Relaxed point defects in CaYScO4 (Pnma)

Each is one defect in a periodic cell, named by the atoms that it adds and removes. Nearby atoms may have rearranged, and its site needn't be the most stable one. Unless it was free, the lattice is the bulk crystal's, which may come from another functional.

One O vacancy (Ca12O47Sc12Y12, charge +2), loosely relaxed in r2SCAN:
83
Lattice="0 -9.7753 0 9.37 -3.2584 0 0 -3.2584 11.5079" pbc="T T T"
O 1.274 -0.818 0.135
O 1.232 -7.315 0.15
O 1.217 -4.089 0.157
O 4.098 -10.49 1.005
Y 5.782 -8.958 1.004
O 4.089 -7.425 0.984
O 4.024 -4.072 0.968
Sc 8.772 -10.603 1.309
Sc 8.776 -7.317 1.308
Y 5.605 -5.714 1.273
Sc 8.76 -4.073 1.296
Y 5.609 -2.434 1.273
Ca 2.334 -8.961 1.605
Ca 2.371 -5.705 1.709
Ca 2.387 -2.442 1.73
O 6.843 -10.533 2.211
O 6.838 -7.389 2.216
O 6.874 -4.074 2.174
O 0.06 -8.96 2.38
O 0.03 -5.702 2.414
O 0.053 -2.441 2.384
O 4.74 -12.216 3.384
O 4.738 -5.703 3.383
O 2.253 -10.592 3.563
O 2.259 -7.336 3.555
O 2.212 -4.067 3.595
Ca 7.256 -8.965 3.989
Ca 7.075 -12.213 4.054
Ca 7.052 -5.71 4.056
Sc 4.113 -4.07 4.438
Y 0.974 -8.967 4.482
Y 0.975 -5.702 4.52
Y 0.904 -2.437 4.487
Sc 4.015 -10.772 4.622
Sc 4.023 -7.158 4.615
O 8.713 -13.838 4.78
O 8.753 -10.593 4.786
O 8.734 -7.336 4.8
O 5.911 -10.573 5.552
O 5.908 -7.35 5.55
O 5.923 -4.079 5.647
O 3.484 -8.961 5.662
O 3.377 -5.703 5.843
O 3.404 -12.229 5.865
O 0.704 -8.966 6.724
O 0.688 -5.698 6.746
O 0.672 -2.442 6.734
Y 8.456 -13.85 6.994
Y 8.48 -10.584 7
Sc 5.283 -8.959 6.962
Y 8.467 -7.336 7.033
Sc 5.288 -12.234 7.077
Sc 5.286 -5.692 7.062
Ca 2.235 -10.592 7.549
Ca 2.274 -4.066 7.508
Ca 2.244 -7.326 7.569
O 7.174 -12.208 7.875
O 7.155 -8.968 7.87
O 7.157 -5.707 7.903
O 4.572 -10.568 8.064
O 4.581 -7.345 8.073
O 4.582 -4.087 8.112
O 9.302 -13.842 9.145
O 9.309 -10.592 9.145
O 9.285 -7.337 9.165
O 2.465 -12.212 9.375
O 2.465 -8.96 9.391
O 2.475 -5.708 9.386
Ca 6.997 -10.553 9.736
Ca 6.993 -13.869 9.752
Ca 6.992 -7.334 9.821
Sc 0.568 -12.219 10.242
Y 3.779 -10.588 10.231
Y 3.788 -7.334 10.247
Y 3.74 -13.843 10.266
Sc 0.581 -8.956 10.259
Sc 0.583 -5.705 10.265
O 5.37 -12.22 10.391
O 5.352 -8.972 10.541
O 5.341 -5.687 10.539
O 8.085 -15.468 11.413
O 8.011 -12.219 11.431
O 8.087 -8.967 11.417

One O vacancy (Ca12O47Sc12Y12), loosely relaxed in r2SCAN:
83
Lattice="0 -9.7753 0 9.37 -3.2584 0 0 -3.2584 11.5079" pbc="T T T"
O 1.26 -7.332 0.12
O 1.26 -4.07 0.124
O 1.268 -0.816 0.119
O 4.031 -10.593 0.974
O 4.03 -7.327 0.974
O 4.031 -4.071 0.959
Y 5.625 -5.695 1.247
Y 5.626 -2.448 1.246
Sc 8.785 -10.589 1.282
Y 5.611 -8.961 1.265
Sc 8.787 -7.333 1.287
Sc 8.794 -4.073 1.283
Ca 2.388 -8.964 1.727
Ca 2.388 -5.701 1.706
Ca 2.387 -2.452 1.706
O 6.905 -4.072 2.147
O 6.891 -10.587 2.161
O 6.89 -7.333 2.161
O 0.077 -8.957 2.365
O 0.079 -5.702 2.366
O 0.075 -2.444 2.373
O 4.78 -12.237 3.374
O 4.747 -8.96 3.402
O 4.781 -5.682 3.374
O 2.218 -10.596 3.573
O 2.213 -7.325 3.576
O 2.213 -4.073 3.585
Ca 7.085 -12.228 4.022
Ca 7.09 -5.7 4.026
Ca 7.06 -8.96 4.055
Sc 4.11 -10.625 4.439
Sc 4.109 -7.294 4.439
Y 0.93 -8.966 4.498
Y 0.932 -5.701 4.493
Sc 4.103 -4.073 4.479
Y 0.944 -2.44 4.5
O 8.713 -13.852 4.778
O 8.709 -10.587 4.783
O 8.714 -7.328 4.784
O 5.949 -10.589 5.637
O 5.946 -7.333 5.633
O 5.968 -4.072 5.642
O 3.415 -12.249 5.851
O 3.421 -5.675 5.853
O 0.641 -8.963 6.733
O 0.665 -5.701 6.728
O 0.659 -2.443 6.731
Y 8.415 -13.848 6.999
Sc 5.256 -12.21 7.021
Y 8.438 -10.592 7.01
Sc 5.291 -8.961 7.048
Y 8.455 -7.329 7.018
Sc 5.26 -5.709 7.023
Ca 2.24 -10.604 7.517
Ca 2.25 -7.31 7.515
Ca 2.31 -4.07 7.459
O 7.148 -12.212 7.913
O 7.167 -8.959 7.918
O 7.153 -5.709 7.913
O 4.586 -10.584 8.108
O 4.588 -7.34 8.105
O 4.604 -4.072 8.116
O 9.303 -13.851 9.131
O 9.311 -10.588 9.137
O 9.295 -7.33 9.149
O 2.477 -12.215 9.359
O 2.472 -8.962 9.372
O 2.477 -5.702 9.358
Ca 6.984 -13.844 9.785
Ca 7.002 -10.591 9.804
Ca 6.997 -7.322 9.798
Y 3.757 -13.847 10.249
Sc 0.584 -12.217 10.239
Sc 0.584 -8.963 10.24
Y 3.769 -7.334 10.244
Sc 0.587 -5.698 10.241
Y 3.768 -10.586 10.251
O 5.351 -12.218 10.537
O 5.359 -8.963 10.521
O 5.352 -5.7 10.524
O 8.101 -15.475 11.391
O 8.104 -12.216 11.391
O 8.104 -8.963 11.394

One O vacancy (Ca12O47Sc12Y12, charge +1, atomic moments summing to 0.4 μB), relaxed in r2SCAN:
83
Lattice="0 -9.7753 0 9.37 -3.2584 0 0 -3.2584 11.5079" pbc="T T T"
O 1.248 -7.324 0.133
O 1.241 -4.081 0.136
O 1.27 -0.816 0.124
O 4.055 -10.54 0.986
O 4.05 -7.379 0.979
O 4.021 -4.072 0.971
Y 5.692 -8.96 1.131
Sc 8.775 -10.594 1.294
Sc 8.779 -7.327 1.293
Y 5.608 -5.707 1.267
Sc 8.771 -4.075 1.287
Y 5.61 -2.44 1.266
Ca 2.351 -8.964 1.658
Ca 2.381 -5.708 1.716
Ca 2.388 -2.443 1.723
O 6.866 -10.562 2.185
O 6.865 -7.36 2.188
O 6.882 -4.074 2.163
O 0.064 -8.96 2.372
O 0.055 -5.702 2.389
O 0.067 -2.443 2.372
O 4.752 -12.219 3.384
O 4.75 -5.701 3.385
O 2.231 -10.59 3.581
O 2.232 -7.335 3.577
O 2.209 -4.069 3.601
Ca 7.078 -12.217 4.042
Ca 7.165 -8.961 4.012
Ca 7.062 -5.706 4.047
Sc 4.058 -10.684 4.549
Y 0.948 -8.963 4.485
Sc 4.058 -7.241 4.548
Y 0.947 -5.701 4.504
Sc 4.106 -4.07 4.457
Y 0.91 -2.441 4.487
O 8.71 -13.843 4.784
O 8.728 -10.591 4.787
O 8.718 -7.334 4.793
O 5.934 -10.586 5.601
O 5.929 -7.335 5.6
O 5.936 -4.077 5.638
O 3.444 -8.961 5.782
O 3.406 -5.72 5.848
O 3.42 -12.204 5.857
O 0.685 -8.963 6.723
O 0.678 -5.701 6.735
O 0.673 -2.444 6.728
Y 8.455 -13.846 7.008
Sc 5.28 -12.224 7.048
Y 8.462 -10.589 7.01
Sc 5.278 -8.96 7
Y 8.457 -7.334 7.025
Sc 5.279 -5.698 7.047
Ca 2.274 -10.587 7.503
Ca 2.275 -7.33 7.516
Ca 2.283 -4.068 7.492
O 7.166 -12.215 7.892
O 7.161 -8.964 7.888
O 7.161 -5.703 7.903
O 4.595 -10.581 8.097
O 4.597 -7.339 8.099
O 4.591 -4.077 8.111
O 9.294 -13.844 9.146
O 9.299 -10.592 9.145
O 9.29 -7.334 9.153
O 2.472 -12.215 9.363
O 2.468 -8.96 9.37
O 2.474 -5.706 9.366
Ca 6.986 -13.856 9.771
Ca 6.988 -10.571 9.764
Ca 6.986 -7.331 9.801
Sc 0.575 -12.217 10.235
Y 3.767 -10.586 10.239
Sc 0.578 -8.958 10.246
Y 3.773 -7.332 10.247
Sc 0.582 -5.704 10.247
Y 3.749 -13.85 10.252
O 5.357 -12.22 10.474
O 5.35 -8.966 10.541
O 5.345 -5.696 10.538
O 8.094 -15.473 11.403
O 8.051 -12.218 11.417
O 8.095 -8.963 11.403
